Relaxed structures: In0.5625Ga0.4375As0.9375P0.0625/In0.5Al0.5As0.5P0.5 on InP(001)

Each layer is strained to the substrate's lattice, and an alloy is one quasirandom cell.

A superlattice of the two layers (Al12As35Ga10In26P13), relaxed in r2SCAN:
96
Lattice="8.3226 0 0 0 8.3226 0 0 0 34.5401" pbc="T T T"
In 8.32 0.01 0.629
Ga 4.177 0.051 0.687
In 0.016 4.157 0.727
Ga 4.165 4.115 0.753
As 6.164 0.012 2.098
As 2.171 8.273 2.121
As 6.149 4.149 2.168
As 2.192 4.221 2.228
Ga 2.147 6.291 3.602
In 2.128 2.04 3.707
In 6.199 2.053 3.705
In 6.199 6.268 3.675
As 0.128 6.259 5.028
As 8.32 2.069 5.203
As 4.05 6.353 5.174
As 4.168 1.959 5.33
In 0.052 4.216 6.674
In 4.125 4.2 6.665
Ga 4.166 8.269 6.729
In 8.317 8.269 6.711
P 6.132 8.204 8.087
As 6.234 4.271 8.177
As 2.184 8.316 8.197
As 2.103 4.159 8.295
In 6.182 2.012 9.546
Ga 6.181 6.31 9.532
Ga 2.131 2.051 9.598
Ga 2.122 6.266 9.583
As 8.306 6.288 10.813
As 0.095 2.044 10.932
As 4.157 6.264 11.004
As 4.056 2.061 11.124
In 0.029 4.208 12.387
Ga 4.127 4.206 12.405
In 0.048 8.279 12.481
Ga 4.112 8.277 12.47
As 6.136 4.167 13.783
As 6.139 8.316 13.842
As 2.184 4.287 13.91
As 2.182 8.195 14.008
In 2.14 2.115 15.384
In 6.17 2.1 15.364
In 6.19 6.221 15.384
Ga 2.145 6.201 15.471
As 8.308 2.184 16.847
As 0.066 6.138 16.828
As 4.165 2.086 17.027
As 4.108 6.227 16.988
In 8.314 0.007 18.292
Al 8.272 4.151 18.291
Al 4.165 8.32 18.33
Al 4.206 4.155 18.352
P 6.253 4.08 19.637
As 2.062 4.159 19.594
As 2.177 0.006 19.732
As 6.14 0.089 19.778
Al 6.22 2.176 21.124
In 6.24 6.162 21.148
In 2.11 2.131 21.232
In 2.076 6.199 21.217
P 8.184 2.104 22.48
P 4.307 2.223 22.588
P 8.298 6.229 22.625
As 4.181 6.127 22.758
In 8.231 0.045 23.993
In 4.245 0.102 24.048
In 8.276 4.122 24.043
Al 4.204 4.071 24.093
P 2.174 4.026 25.368
As 2.057 0.12 25.486
P 6.143 4.142 25.494
P 6.259 0.016 25.606
Al 6.263 2.114 26.803
Al 2.055 2.166 26.834
In 2.117 6.155 26.811
Al 6.215 6.209 26.765
P 8.303 2.218 28.07
As 4.176 2.095 28.16
As 8.198 6.115 28.192
As 4.298 6.228 28.292
Al 4.203 0.044 29.55
In 8.276 0.086 29.504
Al 4.251 4.112 29.591
Al 8.225 4.07 29.568
As 2.08 4.135 30.785
As 2.173 0.018 30.889
As 6.141 0.137 31.042
P 6.233 4.011 30.956
In 2.133 2.114 32.436
In 2.092 6.205 32.37
In 6.239 6.175 32.353
Al 6.202 2.146 32.478
P 8.242 2.114 33.734
P 0.002 6.215 33.781
P 4.244 2.115 33.923
As 4.17 6.215 33.958
